Relaxed crystal structures

LiSi3P3 (Pmc21), relaxed in r2SCAN:
{"group": "Pmc2_1", "cell": {"a": 3.511, "b": 7.786, "c": 9.997}, "sites": [["Li", "2a", 0, 0.142, 0], ["Si", "2a", 0, 0.1998, 0.2711], ["Si", "2a", 0, 0.4995, 0.3381], ["Si", "2b", 0.5, 0.3073, 0.5699], ["P", "2a", 0, 0.2631, 0.7062], ["P", "2b", 0.5, 0.1113, 0.4056], ["P", "2b", 0.5, 0.4307, 0.9749]]}

LiSi3P3 (Pbam), relaxed in r2SCAN:
{"group": "Pbam", "cell": {"a": 10.012, "b": 15.603, "c": 3.507}, "sites": [["Li", "4g", 0.8072, 0.0734, 0], ["Si", "4g", 0.0681, 0.1066, 0], ["Si", "4g", 0.1402, 0.2538, 0], ["Si", "4h", 0.3705, 0.1524, 0.5], ["P", "4g", 0.5068, 0.1281, 0], ["P", "4h", 0.1993, 0.0593, 0.5], ["P", "4h", 0.7787, 0.2149, 0.5]]}
